Relaxed structures from a DFT study of Cr on Ti's site in TiSi2 (Fddd)

They can include metastable forms and reference structures, such as a clean host or a free molecule. Learned potentials proposed many of the starting structures, and made any amorphous part.

A periodic cell (CrSi64Ti31, net moment 0.4 μB), relaxed in r2SCAN:
96
Lattice="0 8.2282 -8.5201 0 -8.2282 -8.5201 -9.5583 8.2282 0" pbc="T T T"
Si -1.195 -0.717 -14.91
Ti -1.195 2.057 -14.91
Si -3.586 3.401 -14.909
Si -5.979 4.836 -14.91
Ti -8.369 6.161 -14.912
Si -8.362 8.942 -14.909
Si -0.006 -2.788 -12.776
Si -2.392 -1.337 -12.778
Ti -0.002 -0.007 -12.777
Si -2.395 1.336 -12.779
Si -4.778 2.775 -12.775
Ti -7.182 4.102 -12.789
Ti -2.387 4.121 -12.777
Si -4.784 5.455 -12.784
Si -7.164 6.887 -12.784
Si -7.17 9.567 -12.775
Si -9.553 11.006 -12.779
Si -1.197 -4.836 -10.657
Ti -1.199 -2.057 -10.65
Si -3.589 -0.718 -10.657
Si -5.974 0.72 -10.65
Ti -8.371 2.058 -10.663
Si -5.974 3.399 -10.65
Si -8.361 4.837 -10.654
Ti -5.974 6.171 -10.65
Ti -1.19 6.171 -10.65
Si -3.587 7.505 -10.654
Si -5.974 8.943 -10.65
Si -8.359 13.06 -10.657
Si -1.197 0.722 -10.644
Ti -3.576 2.058 -10.637
Si -1.193 3.392 -10.644
Si -3.587 4.837 -10.646
Si -8.361 7.505 -10.646
Ti -8.371 10.284 -10.637
Si -2.395 -5.45 -8.521
Ti -0.002 -4.108 -8.523
Si -2.392 -2.777 -8.522
Si -4.778 -1.341 -8.523
Si -0.006 -1.326 -8.524
Ti -7.163 0.002 -8.517
Ti -2.39 -0.005 -8.525
Si -9.553 1.336 -8.521
Si -4.776 1.339 -8.522
Si -0.022 1.341 -8.467
Si -7.17 2.775 -8.525
Si -2.367 2.773 -8.467
Ti -4.766 4.102 -8.511
Ti 0.001 4.119 -8.525
Si -2.384 5.44 -8.524
Si -7.164 5.455 -8.516
Si -4.784 6.887 -8.516
Ti -7.182 8.241 -8.511
Ti -2.387 8.222 -8.523
Si -4.778 9.567 -8.525
Si -7.172 11.004 -8.522
Ti -4.785 12.34 -8.517
Si -7.17 13.683 -8.523
Si -9.556 15.119 -8.522
Si -1.195 -3.397 -6.39
Ti -3.579 -2.047 -6.392
Si -5.969 -0.722 -6.39
Si -1.195 -0.668 -6.39
Si -3.568 0.727 -6.403
Ti -5.966 2.057 -6.39
Cr -1.195 2.057 -6.39
Si -8.362 3.401 -6.392
Si -3.568 3.388 -6.377
Si -5.969 4.836 -6.391
Si -1.195 4.782 -6.39
Ti -8.369 6.181 -6.388
Ti -3.579 6.161 -6.388
Si -5.979 7.506 -6.391
Si -3.586 8.942 -6.392
Si -8.38 8.955 -6.377
Ti -5.982 10.285 -6.39
Si -8.38 11.616 -6.403
Si -2.384 -1.326 -4.256
Ti -4.766 0.012 -4.269
Ti 0.001 -0.005 -4.255
Si -2.367 1.341 -4.313
Si -4.776 2.776 -4.259
Si -0.022 2.773 -4.313
Ti -7.163 4.112 -4.263
Ti -2.39 4.119 -4.255
Si -9.556 5.451 -4.258
Si -4.778 5.455 -4.257
Si -7.17 6.887 -4.257
Ti -4.785 8.23 -4.263
Si -7.172 9.567 -4.259
Si -1.193 0.722 -2.136
Ti -3.576 2.056 -2.143
Si -5.974 3.394 -2.13
Si -3.589 4.832 -2.124
Ti -5.974 6.171 -2.13
Si -8.359 7.51 -2.124
